Relaxed point defects in HgBe7Te8 (C2)

Each is one defect in a periodic cell, named by the atoms that it adds and removes. Nearby atoms may have rearranged, and its site needn't be the most stable one. Unless it was free, the lattice is the bulk crystal's, which may come from another functional.

One interstitial H atom (Be21HHg3Te24, charge +1), loosely relaxed in r2SCAN:
49
Lattice="6.4336 8.6611 -0.0043 6.4336 -8.6611 -0.0043 5.1543 0 -10.3306" pbc="T T T"
Hg 11.588 -2.813 -10.331
Hg 11.609 2.95 -10.327
Hg 17.455 -0.365 -10.152
Te 9.452 -1.194 -9.621
Te 15.847 1.739 -9.603
Te 9.481 4.589 -9.616
Be 7.768 -2.852 -8.995
Be 14.137 0.062 -8.965
Be 7.771 3.004 -8.905
Te 12.253 -4.421 -8.178
Te 12.234 1.34 -8.167
Te 5.855 -1.603 -8.093
Be 10.246 0.042 -7.674
Be 10.274 -5.727 -7.647
Be 10.25 5.789 -7.624
Te 8.364 -4.294 -7.066
Te 14.794 -1.405 -7.065
Te 8.36 1.483 -7.058
Be 12.893 -2.866 -6.393
Be 6.461 0.041 -6.366
Be 12.889 2.903 -6.4
Te 10.92 -1.449 -5.846
Te 4.49 1.436 -5.832
Te 10.923 4.305 -5.814
Be 9.017 -8.635 -5.172
Be 9.009 -2.848 -5.184
Be 9.01 2.911 -5.16
Te 7.105 -1.446 -4.499
Te 13.532 1.43 -4.519
Te 7.1 4.325 -4.505
Be 11.554 0.036 -3.977
Be 5.145 2.899 -3.953
Be 5.146 -2.875 -3.946
Te 9.666 -4.299 -3.297
Te 3.24 -1.413 -3.282
Te 9.665 1.473 -3.279
Be 7.745 -5.693 -2.745
Be 7.779 0.036 -2.669
Be 7.799 5.798 -2.678
Te 5.771 -4.427 -2.155
Te 12.193 -1.588 -2.239
Te 5.789 1.35 -2.164
Be 10.256 -2.844 -1.384
Be 3.916 0.013 -1.391
Be 10.283 2.948 -1.395
Te 2.283 1.818 -0.774
Te 8.561 -1.199 -0.721
Te 8.571 4.574 -0.733
H 1 0.825 -0.317

One interstitial H atom (Be21HHg3Te24, charge -1), loosely relaxed in r2SCAN:
49
Lattice="6.4336 8.6611 -0.0043 6.4336 -8.6611 -0.0043 5.1543 0 -10.3306" pbc="T T T"
Hg 11.605 -2.915 -10.297
Te 9.454 -1.219 -9.676
Te 15.862 1.675 -9.662
Te 9.416 4.537 -9.64
Be 7.746 -2.835 -8.978
Be 14.164 0.041 -9.041
Be 7.661 2.91 -9.013
Te 12.257 -4.474 -8.165
Te 5.811 -1.57 -8.203
Te 12.226 1.301 -8.219
Be 10.27 -5.749 -7.735
Be 10.202 0.05 -7.742
Be 10.249 5.779 -7.709
Te 8.324 -4.338 -7.088
Te 14.858 -1.359 -7.136
Te 8.331 1.473 -7.099
Be 6.456 -0.009 -6.422
Be 12.854 2.862 -6.441
Te 10.753 -1.482 -5.952
Te 4.535 1.452 -5.867
Te 10.898 4.3 -5.859
Be 13.023 -2.369 -5.817
Be 8.936 -2.909 -5.187
Be 2.656 0.054 -5.224
Be 8.981 2.878 -5.148
H 13.339 -1.479 -4.731
Te 13.588 1.428 -4.573
Te 7.061 -1.465 -4.517
Te 7.093 4.296 -4.462
Be 12.291 -0.644 -4.306
Be 5.109 -2.895 -3.958
Be 5.125 2.895 -3.959
Te 9.627 -4.321 -3.302
Te 3.197 -1.448 -3.299
Te 9.621 1.481 -3.285
Be 7.727 -5.765 -2.693
Be 7.757 0.078 -2.702
Be 7.768 5.726 -2.591
Te 5.734 -4.46 -2.182
Te 5.721 1.319 -2.177
Te 12.204 -1.652 -2.115
Be 10.229 -2.86 -1.381
Be 3.811 0.022 -1.409
Be 10.222 2.905 -1.422
Te 8.52 -1.217 -0.765
Te 2.096 1.646 -0.763
Te 8.568 4.533 -0.672
Hg 12.824 0.063 -0.031
Hg 6.396 2.94 -0.038

One interstitial H atom (Be21HHg3Te24, atomic moments summing to 0.6 μB), loosely relaxed in r2SCAN:
49
Lattice="6.4336 8.6611 -0.0043 6.4336 -8.6611 -0.0043 5.1543 0 -10.3306" pbc="T T T"
Hg 11.619 -2.887 -10.327
Te 9.461 -1.273 -9.63
Te 15.916 1.618 -9.63
Te 9.514 4.517 -9.478
Be 7.733 -2.91 -9.037
Be 7.761 2.892 -8.956
Be 14.165 0.051 -8.925
Te 12.262 -4.515 -8.174
Te 5.839 -1.629 -8.186
Te 12.231 1.295 -8.17
Be 10.261 -5.81 -7.692
Be 10.254 -0.035 -7.681
Be 10.289 5.757 -7.581
Te 8.326 -4.381 -7.147
Te 14.787 -1.472 -7.053
Te 8.364 1.404 -7.059
Be 12.891 -2.953 -6.402
Be 6.488 -0.098 -6.407
Be 12.87 2.83 -6.395
Te 10.916 -1.54 -5.859
Te 4.515 1.304 -5.896
Te 10.947 4.266 -5.775
Be 8.985 -2.94 -5.282
Be 9.024 2.843 -5.166
Be 9.016 8.601 -5.168
Te 7.122 -1.539 -4.488
Te 13.487 1.303 -4.537
Te 7.1 4.245 -4.516
Be 11.535 -0.098 -3.951
Be 5.182 2.744 -4.031
Be 5.15 -2.938 -3.904
Te 9.585 -4.629 -3.659
Te 3.228 -1.48 -3.262
Te 9.671 1.406 -3.275
Be 7.73 -5.88 -2.728
Be 7.79 -0.027 -2.657
Be 7.758 5.736 -2.676
Te 12.2 -1.621 -2.151
Te 5.778 1.266 -2.176
Te 5.803 -4.508 -2.149
H 9.822 -3.623 -1.921
Be 3.855 -0.006 -1.364
Be 10.304 2.874 -1.37
Be 10.346 -2.681 -1.009
Te 8.565 4.487 -0.76
Te 2.179 1.67 -0.736
Te 8.533 -1.169 -0.631
Hg 0.059 0.034 -0.009
Hg 6.422 2.898 -0.031
